Relaxed surfaces of Pd25Ge9 (P-3)

Miller indices refer to the conventional cell with roughly a = 7.4 Å, c = 10.7 Å. A slab's termination, or an adsorbate's site, needn't be the most stable one. Unless it was free, the lattice is the bulk crystal's, which may come from another functional.

A (10-10) slab (18 Ge and 50 Pd atoms), relaxed in RPBE with the first 25 atoms held:
68
Lattice="7.5444 0 0 0 10.8051 0 0 0 26.1822" pbc="T T F"
Pd 2.886 0.747 10.226
Pd 4.651 7.405 10.49
Pd 6.666 3.4 11.543
Pd 0.886 10.058 11.807
Ge 1.234 1.924 12.04
Pd 6.79 6.276 12.041
Pd 3.772 2.769 12.105
Ge 3.772 5.605 12.105
Ge 6.219 8.881 12.093
Pd 3.772 9.649 12.105
Pd 1.934 7.405 12.152
Pd 5.843 0.747 12.278
Pd 1.564 4.53 12.509
Pd 4.732 7.405 13.674
Pd 2.587 0.747 13.813
Pd 5.225 4.53 13.816
Ge 2.56 8.881 14.23
Pd 0 0 14.283
Ge 4.985 1.924 14.336
Pd 0 2.714 14.283
Ge 0 5.403 14.283
Pd 0 8.091 14.283
Pd 2.319 6.276 14.751
Pd 4.957 10.058 14.754
Pd 2.813 3.4 14.893
Pd 0.978 7.392 7.34
Pd 6.517 0.557 7.405
Pd 1.319 4.576 7.426
Pd 3.777 0.176 7.597
Ge 3.629 5.523 7.672
Ge 6.399 8.839 7.713
Ge 1.332 1.82 7.868
Pd 3.669 2.898 7.939
Pd 3.786 8.156 7.904
Pd 6.004 6.269 8.043
Pd 1.289 10.014 8.237
Pd 6.546 3.287 8.328
Pd 2.159 6.24 9.618
Pd 5.369 10.075 9.718
Ge 7.39 5.21 9.815
Ge 5.076 1.934 9.919
Pd 1.735 3.418 9.944
Pd 7.494 8.045 9.928
Pd 7.529 1.121 9.958
Pd 4.582 4.617 9.965
Ge 2.534 8.862 10.036
Pd 5.947 6.245 16.061
Pd 5.628 3.36 16.341
Pd 1.718 10.058 16.257
Pd 3.779 1.172 16.431
Ge 1.322 1.965 16.494
Pd 0.797 4.585 16.543
Pd 3.77 8.018 16.494
Ge 3.719 5.201 16.563
Ge 6.274 8.919 16.59
Pd 6.708 0.711 16.817
Pd 0.797 7.451 16.995
Pd 2.877 3.349 18.132
Pd 4.656 10.138 18.355
Ge 5.053 1.964 18.517
Ge 2.446 8.901 18.52
Pd 7.501 2.862 18.576
Pd 2.713 6.262 18.601
Pd 5.689 7.424 18.635
Pd 2.047 0.715 18.668
Pd 5.246 4.678 18.744
Ge 0.034 5.631 18.687
Pd 0.021 9.593 18.697

A (10-10) slab (18 Ge and 50 Pd atoms), relaxed in RPBE with the first 45 atoms held:
68
Lattice="7.5444 0 0 0 10.8051 0 0 0 26.1822" pbc="T T F"
Pd 5.246 4.678 6.188
Ge 0.034 5.631 6.245
Pd 0.021 9.593 6.235
Pd 2.047 0.715 6.265
Pd 2.713 6.262 6.331
Pd 5.689 7.424 6.298
Ge 5.053 1.964 6.415
Pd 7.501 2.862 6.356
Ge 2.446 8.901 6.413
Pd 4.656 10.138 6.577
Pd 2.877 3.349 6.8
Pd 0.797 7.451 7.937
Pd 6.708 0.711 8.115
Ge 6.274 8.919 8.342
Ge 1.322 1.965 8.438
Pd 0.797 4.585 8.389
Ge 3.719 5.201 8.37
Pd 3.77 8.018 8.438
Pd 3.779 1.172 8.501
Pd 5.628 3.36 8.591
Pd 1.718 10.058 8.675
Pd 5.947 6.245 8.871
Pd 2.813 3.4 10.039
Pd 2.319 6.276 10.181
Pd 4.957 10.058 10.178
Pd 0 0 10.649
Ge 4.985 1.924 10.596
Pd 0 2.714 10.649
Ge 0 5.403 10.649
Pd 0 8.091 10.649
Ge 2.56 8.881 10.702
Pd 2.587 0.747 11.119
Pd 5.225 4.53 11.116
Pd 4.732 7.405 11.259
Pd 1.564 4.53 12.424
Pd 5.843 0.747 12.654
Pd 3.772 2.769 12.827
Ge 3.772 5.605 12.827
Pd 1.934 7.405 12.78
Ge 6.219 8.881 12.839
Pd 3.772 9.649 12.827
Ge 1.234 1.924 12.892
Pd 6.79 6.276 12.891
Pd 0.886 10.058 13.125
Pd 6.666 3.4 13.389
Pd 4.644 7.414 14.39
Pd 2.857 0.775 14.808
Ge 2.527 8.877 14.897
Pd 7.516 1.112 14.976
Ge 5.074 1.941 14.995
Pd 1.717 3.432 14.989
Pd 4.576 4.622 14.968
Pd 7.481 8.055 15.007
Ge 7.385 5.22 15.119
Pd 5.333 10.085 15.232
Pd 2.153 6.25 15.322
Pd 6.542 3.291 16.601
Pd 1.277 10 16.72
Pd 5.99 6.272 16.884
Pd 3.669 2.877 16.982
Pd 3.779 8.144 17.011
Ge 1.328 1.809 17.065
Ge 6.382 8.842 17.224
Ge 3.623 5.51 17.26
Pd 3.768 0.149 17.406
Pd 6.505 0.563 17.531
Pd 1.322 4.563 17.519
Pd 0.958 7.38 17.602

A (10-10) slab with H added as an adsorbate (18 Ge, 1 H and 50 Pd atoms), relaxed in RPBE with the first 46 atoms held:
69
Lattice="7.5444 0 0 0 10.8051 0 0 0 26.1822" pbc="T T F"
Pd 0.978 7.392 6.09
Pd 6.517 0.557 6.155
Pd 1.319 4.576 6.176
Pd 3.777 0.176 6.347
Ge 3.629 5.523 6.422
Ge 6.399 8.839 6.463
Ge 1.332 1.82 6.618
Pd 3.669 2.898 6.689
Pd 3.786 8.156 6.654
Pd 6.004 6.269 6.793
Pd 1.289 10.014 6.987
Pd 6.546 3.287 7.078
Pd 2.159 6.24 8.368
Pd 5.369 10.075 8.468
Ge 7.39 5.21 8.565
Pd 7.529 1.121 8.708
Ge 5.076 1.934 8.669
Pd 1.735 3.418 8.694
Pd 4.582 4.617 8.715
Pd 7.494 8.045 8.678
Ge 2.534 8.862 8.786
Pd 2.886 0.747 8.976
Pd 4.651 7.405 9.24
Pd 6.666 3.4 10.293
Pd 0.886 10.058 10.557
Ge 1.234 1.924 10.79
Pd 6.79 6.276 10.791
Ge 6.219 8.881 10.843
Pd 3.772 2.769 10.855
Ge 3.772 5.605 10.855
Pd 1.934 7.405 10.902
Pd 3.772 9.649 10.855
Pd 5.843 0.747 11.028
Pd 1.564 4.53 11.259
Pd 4.732 7.405 12.424
Pd 2.587 0.747 12.563
Pd 5.225 4.53 12.566
Pd 0 0 13.033
Pd 0 2.714 13.033
Ge 0 5.403 13.033
Pd 0 8.091 13.033
Ge 2.56 8.881 12.98
Ge 4.985 1.924 13.086
Pd 2.319 6.276 13.501
Pd 4.957 10.058 13.504
Pd 2.813 3.4 13.643
Pd 5.951 6.266 14.799
Pd 1.695 10.038 15.003
Pd 5.626 3.363 15.107
Pd 3.772 1.156 15.178
Ge 1.315 1.943 15.225
Pd 3.766 8.033 15.226
Pd 0.774 4.565 15.282
Ge 3.726 5.195 15.295
Ge 6.273 8.883 15.357
Pd 6.697 0.689 15.569
Pd 0.824 7.399 15.802
Pd 2.876 3.342 16.854
Pd 4.654 10.127 17.108
Ge 5.054 1.949 17.265
Pd 7.51 2.836 17.32
Ge 2.437 8.907 17.261
Pd 2.034 0.703 17.408
Pd 2.823 6.279 17.399
Pd 0.006 9.573 17.446
Ge 0.06 5.579 17.46
Pd 5.701 7.373 17.457
Pd 5.267 4.628 17.569
H 4.502 6.121 18.242

A (10-10) slab with H added as an adsorbate (18 Ge, 1 H and 50 Pd atoms), relaxed in RPBE with the first 45 atoms held:
69
Lattice="7.5444 0 0 0 10.8051 0 0 0 26.1822" pbc="T T F"
Pd 5.246 4.678 6.188
Ge 0.034 5.631 6.245
Pd 0.021 9.593 6.235
Pd 2.047 0.715 6.265
Pd 2.713 6.262 6.331
Pd 5.689 7.424 6.298
Ge 5.053 1.964 6.415
Pd 7.501 2.862 6.356
Ge 2.446 8.901 6.413
Pd 4.656 10.138 6.577
Pd 2.877 3.349 6.8
Pd 0.797 7.451 7.937
Pd 6.708 0.711 8.115
Ge 6.274 8.919 8.342
Ge 1.322 1.965 8.438
Pd 0.797 4.585 8.389
Ge 3.719 5.201 8.37
Pd 3.77 8.018 8.438
Pd 3.779 1.172 8.501
Pd 5.628 3.36 8.591
Pd 1.718 10.058 8.675
Pd 5.947 6.245 8.871
Pd 2.813 3.4 10.039
Pd 2.319 6.276 10.181
Pd 4.957 10.058 10.178
Pd 0 0 10.649
Ge 4.985 1.924 10.596
Pd 0 2.714 10.649
Ge 0 5.403 10.649
Pd 0 8.091 10.649
Ge 2.56 8.881 10.702
Pd 2.587 0.747 11.119
Pd 5.225 4.53 11.116
Pd 4.732 7.405 11.259
Pd 1.564 4.53 12.424
Pd 5.843 0.747 12.654
Pd 3.772 2.769 12.827
Ge 3.772 5.605 12.827
Pd 1.934 7.405 12.78
Ge 6.219 8.881 12.839
Pd 3.772 9.649 12.827
Ge 1.234 1.924 12.892
Pd 6.79 6.276 12.891
Pd 0.886 10.058 13.125
Pd 6.666 3.4 13.389
Pd 4.637 7.421 14.384
Pd 2.871 0.764 14.781
Ge 2.512 8.907 14.928
Pd 7.54 1.132 14.976
Ge 5.1 1.959 14.955
Pd 1.807 3.424 15.013
Pd 4.577 4.619 14.965
Pd 7.478 8.038 14.995
Ge 7.44 5.241 15.093
Pd 5.331 10.097 15.237
Pd 2.179 6.254 15.339
Pd 6.649 3.353 16.546
Pd 1.108 10.01 16.711
Pd 6.003 6.289 16.855
Pd 3.863 2.845 17.043
Pd 3.781 8.157 17.006
Ge 1.435 1.788 17.058
Ge 6.357 8.85 17.215
Ge 3.674 5.505 17.266
Pd 3.576 0.139 17.48
Pd 6.335 0.685 17.516
Pd 1.443 4.497 17.555
Pd 0.97 7.36 17.591
H 4.703 1.416 18.041

A (10-10) slab with H added as an adsorbate (18 Ge, 1 H and 50 Pd atoms), relaxed in RPBE with the first 46 atoms held:
69
Lattice="7.5444 0 0 0 10.8051 0 0 0 26.1822" pbc="T T F"
Pd 0.978 7.392 6.09
Pd 6.517 0.557 6.155
Pd 1.319 4.576 6.176
Pd 3.777 0.176 6.347
Ge 3.629 5.523 6.422
Ge 6.399 8.839 6.463
Ge 1.332 1.82 6.618
Pd 3.669 2.898 6.689
Pd 3.786 8.156 6.654
Pd 6.004 6.269 6.793
Pd 1.289 10.014 6.987
Pd 6.546 3.287 7.078
Pd 2.159 6.24 8.368
Pd 5.369 10.075 8.468
Ge 7.39 5.21 8.565
Pd 7.529 1.121 8.708
Ge 5.076 1.934 8.669
Pd 1.735 3.418 8.694
Pd 4.582 4.617 8.715
Pd 7.494 8.045 8.678
Ge 2.534 8.862 8.786
Pd 2.886 0.747 8.976
Pd 4.651 7.405 9.24
Pd 6.666 3.4 10.293
Pd 0.886 10.058 10.557
Ge 1.234 1.924 10.79
Pd 6.79 6.276 10.791
Ge 6.219 8.881 10.843
Pd 3.772 2.769 10.855
Ge 3.772 5.605 10.855
Pd 1.934 7.405 10.902
Pd 3.772 9.649 10.855
Pd 5.843 0.747 11.028
Pd 1.564 4.53 11.259
Pd 4.732 7.405 12.424
Pd 2.587 0.747 12.563
Pd 5.225 4.53 12.566
Pd 0 0 13.033
Pd 0 2.714 13.033
Ge 0 5.403 13.033
Pd 0 8.091 13.033
Ge 2.56 8.881 12.98
Ge 4.985 1.924 13.086
Pd 2.319 6.276 13.501
Pd 4.957 10.058 13.504
Pd 2.813 3.4 13.643
Pd 5.936 6.24 14.831
Pd 1.71 10.057 15.017
Pd 5.62 3.349 15.095
Pd 3.789 1.147 15.207
Ge 1.326 1.964 15.249
Pd 3.757 8.022 15.236
Pd 0.796 4.589 15.297
Ge 3.702 5.198 15.327
Ge 6.279 8.906 15.307
Pd 6.707 0.712 15.571
Pd 0.797 7.457 15.746
Pd 2.869 3.341 16.908
Pd 4.676 10.172 17.206
Ge 5.053 1.995 17.291
Pd 7.496 2.875 17.336
Ge 2.46 8.908 17.267
Pd 2.05 0.706 17.426
Ge 0.019 5.64 17.436
Pd 2.687 6.264 17.367
Pd 5.662 7.471 17.435
Pd 5.235 4.719 17.476
Pd 7.541 9.61 17.477
H 5.867 9.146 18.192

A (10-10) slab with H added as an adsorbate (18 Ge, 1 H and 50 Pd atoms), relaxed in RPBE with the first 45 atoms held:
69
Lattice="7.5444 0 0 0 10.8051 0 0 0 26.1822" pbc="T T F"
Pd 5.246 4.678 6.188
Ge 0.034 5.631 6.245
Pd 0.021 9.593 6.235
Pd 2.047 0.715 6.265
Pd 2.713 6.262 6.331
Pd 5.689 7.424 6.298
Ge 5.053 1.964 6.415
Pd 7.501 2.862 6.356
Ge 2.446 8.901 6.413
Pd 4.656 10.138 6.577
Pd 2.877 3.349 6.8
Pd 0.797 7.451 7.937
Pd 6.708 0.711 8.115
Ge 6.274 8.919 8.342
Ge 1.322 1.965 8.438
Pd 0.797 4.585 8.389
Ge 3.719 5.201 8.37
Pd 3.77 8.018 8.438
Pd 3.779 1.172 8.501
Pd 5.628 3.36 8.591
Pd 1.718 10.058 8.675
Pd 5.947 6.245 8.871
Pd 2.813 3.4 10.039
Pd 2.319 6.276 10.181
Pd 4.957 10.058 10.178
Pd 0 0 10.649
Ge 4.985 1.924 10.596
Pd 0 2.714 10.649
Ge 0 5.403 10.649
Pd 0 8.091 10.649
Ge 2.56 8.881 10.702
Pd 2.587 0.747 11.119
Pd 5.225 4.53 11.116
Pd 4.732 7.405 11.259
Pd 1.564 4.53 12.424
Pd 5.843 0.747 12.654
Pd 3.772 2.769 12.827
Ge 3.772 5.605 12.827
Pd 1.934 7.405 12.78
Ge 6.219 8.881 12.839
Pd 3.772 9.649 12.827
Ge 1.234 1.924 12.892
Pd 6.79 6.276 12.891
Pd 0.886 10.058 13.125
Pd 6.666 3.4 13.389
Pd 4.659 7.405 14.405
Pd 2.861 0.771 14.793
Ge 2.536 8.866 14.907
Pd 7.523 1.114 14.972
Ge 5.062 1.936 14.998
Pd 1.72 3.436 14.992
Pd 4.573 4.632 14.982
Pd 7.484 8.055 15.01
Ge 7.371 5.203 15.089
Pd 5.352 10.081 15.218
Pd 2.147 6.254 15.328
Pd 6.516 3.264 16.592
Pd 1.3 10.012 16.711
Pd 3.617 2.892 16.994
Pd 6.046 6.205 16.968
Pd 3.808 8.128 17.018
Ge 1.288 1.843 17.077
Ge 6.384 8.844 17.219
Ge 3.621 5.509 17.263
Pd 3.794 0.15 17.378
Pd 6.53 0.554 17.543
Pd 1.26 4.597 17.54
Pd 0.957 7.422 17.661
H 0.052 5.928 18.085

A (10-10) slab with OH added as an adsorbate (18 Ge, 1 H, 1 O and 50 Pd atoms), relaxed in RPBE with the first 46 atoms held:
70
Lattice="7.5444 0 0 0 10.8051 0 0 0 26.1822" pbc="T T F"
Pd 0.978 7.392 6.09
Pd 6.517 0.557 6.155
Pd 1.319 4.576 6.176
Pd 3.777 0.176 6.347
Ge 3.629 5.523 6.422
Ge 6.399 8.839 6.463
Ge 1.332 1.82 6.618
Pd 3.669 2.898 6.689
Pd 3.786 8.156 6.654
Pd 6.004 6.269 6.793
Pd 1.289 10.014 6.987
Pd 6.546 3.287 7.078
Pd 2.159 6.24 8.368
Pd 5.369 10.075 8.468
Ge 7.39 5.21 8.565
Pd 7.529 1.121 8.708
Ge 5.076 1.934 8.669
Pd 1.735 3.418 8.694
Pd 4.582 4.617 8.715
Pd 7.494 8.045 8.678
Ge 2.534 8.862 8.786
Pd 2.886 0.747 8.976
Pd 4.651 7.405 9.24
Pd 6.666 3.4 10.293
Pd 0.886 10.058 10.557
Ge 1.234 1.924 10.79
Pd 6.79 6.276 10.791
Ge 6.219 8.881 10.843
Pd 3.772 2.769 10.855
Ge 3.772 5.605 10.855
Pd 1.934 7.405 10.902
Pd 3.772 9.649 10.855
Pd 5.843 0.747 11.028
Pd 1.564 4.53 11.259
Pd 4.732 7.405 12.424
Pd 2.587 0.747 12.563
Pd 5.225 4.53 12.566
Pd 0 0 13.033
Pd 0 2.714 13.033
Ge 0 5.403 13.033
Pd 0 8.091 13.033
Ge 2.56 8.881 12.98
Ge 4.985 1.924 13.086
Pd 2.319 6.276 13.501
Pd 4.957 10.058 13.504
Pd 2.813 3.4 13.643
Pd 5.941 6.26 14.784
Pd 1.66 10.006 15.011
Pd 5.587 3.365 15.104
Pd 3.754 1.133 15.17
Ge 1.313 1.938 15.224
Pd 3.773 8.044 15.222
Pd 0.787 4.564 15.315
Ge 3.707 5.223 15.321
Ge 6.317 8.909 15.32
Pd 6.68 0.691 15.55
Pd 0.814 7.37 15.816
Pd 2.89 3.341 16.846
Pd 4.679 10.116 17.118
Ge 5.023 1.915 17.254
Pd 7.488 2.791 17.306
Ge 2.462 8.919 17.26
Pd 2.051 0.704 17.412
Pd 2.945 6.36 17.391
Pd 5.7 7.376 17.35
Pd 0.019 9.568 17.449
Ge 7.535 5.564 17.49
Pd 5.251 4.605 17.563
O 1.123 5.833 19
H 1.342 4.959 19.371

A (10-10) slab with OH added as an adsorbate (18 Ge, 1 H, 1 O and 50 Pd atoms), relaxed in RPBE with the first 45 atoms held:
70
Lattice="7.5444 0 0 0 10.8051 0 0 0 26.1822" pbc="T T F"
Pd 5.246 4.678 6.188
Ge 0.034 5.631 6.245
Pd 0.021 9.593 6.235
Pd 2.047 0.715 6.265
Pd 2.713 6.262 6.331
Pd 5.689 7.424 6.298
Ge 5.053 1.964 6.415
Pd 7.501 2.862 6.356
Ge 2.446 8.901 6.413
Pd 4.656 10.138 6.577
Pd 2.877 3.349 6.8
Pd 0.797 7.451 7.937
Pd 6.708 0.711 8.115
Ge 6.274 8.919 8.342
Ge 1.322 1.965 8.438
Pd 0.797 4.585 8.389
Ge 3.719 5.201 8.37
Pd 3.77 8.018 8.438
Pd 3.779 1.172 8.501
Pd 5.628 3.36 8.591
Pd 1.718 10.058 8.675
Pd 5.947 6.245 8.871
Pd 2.813 3.4 10.039
Pd 2.319 6.276 10.181
Pd 4.957 10.058 10.178
Pd 0 0 10.649
Ge 4.985 1.924 10.596
Pd 0 2.714 10.649
Ge 0 5.403 10.649
Pd 0 8.091 10.649
Ge 2.56 8.881 10.702
Pd 2.587 0.747 11.119
Pd 5.225 4.53 11.116
Pd 4.732 7.405 11.259
Pd 1.564 4.53 12.424
Pd 5.843 0.747 12.654
Pd 3.772 2.769 12.827
Ge 3.772 5.605 12.827
Pd 1.934 7.405 12.78
Ge 6.219 8.881 12.839
Pd 3.772 9.649 12.827
Ge 1.234 1.924 12.892
Pd 6.79 6.276 12.891
Pd 0.886 10.058 13.125
Pd 6.666 3.4 13.389
Pd 4.644 7.432 14.386
Pd 2.869 0.753 14.786
Pd 4.586 4.621 14.947
Ge 2.497 8.904 14.921
Pd 7.521 1.142 14.975
Ge 5.097 1.91 15.011
Pd 1.77 3.42 14.996
Pd 7.489 8.024 14.982
Ge 7.422 5.251 15.086
Pd 2.187 6.209 15.283
Pd 5.36 10.061 15.368
Pd 6.607 3.377 16.529
Pd 1.052 10.001 16.678
Pd 5.989 6.266 16.879
Ge 1.395 1.798 17.048
Pd 3.778 2.871 16.997
Pd 3.743 8.122 16.982
Ge 3.653 5.491 17.252
Ge 6.365 8.763 17.334
Pd 3.532 0.157 17.413
Pd 6.355 0.847 17.537
Pd 1.407 4.505 17.546
Pd 0.99 7.319 17.544
O 6.1 9.657 19.009
H 6.912 9.584 19.545

A (10-10) slab with OH added as an adsorbate (18 Ge, 1 H, 1 O and 50 Pd atoms), relaxed in RPBE with the first 45 atoms held:
70
Lattice="7.5444 0 0 0 10.8051 0 0 0 26.1822" pbc="T T F"
Pd 5.246 4.678 6.188
Ge 0.034 5.631 6.245
Pd 0.021 9.593 6.235
Pd 2.047 0.715 6.265
Pd 2.713 6.262 6.331
Pd 5.689 7.424 6.298
Ge 5.053 1.964 6.415
Pd 7.501 2.862 6.356
Ge 2.446 8.901 6.413
Pd 4.656 10.138 6.577
Pd 2.877 3.349 6.8
Pd 0.797 7.451 7.937
Pd 6.708 0.711 8.115
Ge 6.274 8.919 8.342
Ge 1.322 1.965 8.438
Pd 0.797 4.585 8.389
Ge 3.719 5.201 8.37
Pd 3.77 8.018 8.438
Pd 3.779 1.172 8.501
Pd 5.628 3.36 8.591
Pd 1.718 10.058 8.675
Pd 5.947 6.245 8.871
Pd 2.813 3.4 10.039
Pd 2.319 6.276 10.181
Pd 4.957 10.058 10.178
Pd 0 0 10.649
Ge 4.985 1.924 10.596
Pd 0 2.714 10.649
Ge 0 5.403 10.649
Pd 0 8.091 10.649
Ge 2.56 8.881 10.702
Pd 2.587 0.747 11.119
Pd 5.225 4.53 11.116
Pd 4.732 7.405 11.259
Pd 1.564 4.53 12.424
Pd 5.843 0.747 12.654
Pd 3.772 2.769 12.827
Ge 3.772 5.605 12.827
Pd 1.934 7.405 12.78
Ge 6.219 8.881 12.839
Pd 3.772 9.649 12.827
Ge 1.234 1.924 12.892
Pd 6.79 6.276 12.891
Pd 0.886 10.058 13.125
Pd 6.666 3.4 13.389
Pd 4.657 7.412 14.391
Pd 2.853 0.768 14.784
Ge 2.519 8.877 14.889
Pd 7.511 1.123 14.97
Ge 5.059 1.932 14.977
Pd 1.725 3.434 14.971
Pd 4.553 4.61 14.973
Pd 7.499 8.064 14.993
Ge 7.433 5.217 15.101
Pd 5.351 10.09 15.212
Pd 2.195 6.278 15.397
Pd 6.473 3.287 16.592
Pd 1.29 10.031 16.71
Pd 5.993 6.278 16.821
Pd 3.604 2.865 16.968
Pd 3.782 8.168 16.992
Ge 1.261 1.839 17.068
Ge 6.381 8.862 17.21
Pd 3.8 0.15 17.375
Ge 3.647 5.475 17.413
Pd 6.515 0.573 17.538
Pd 1.243 4.574 17.461
Pd 0.918 7.419 17.597
O 3.758 5.583 19.272
H 4.198 4.786 19.619
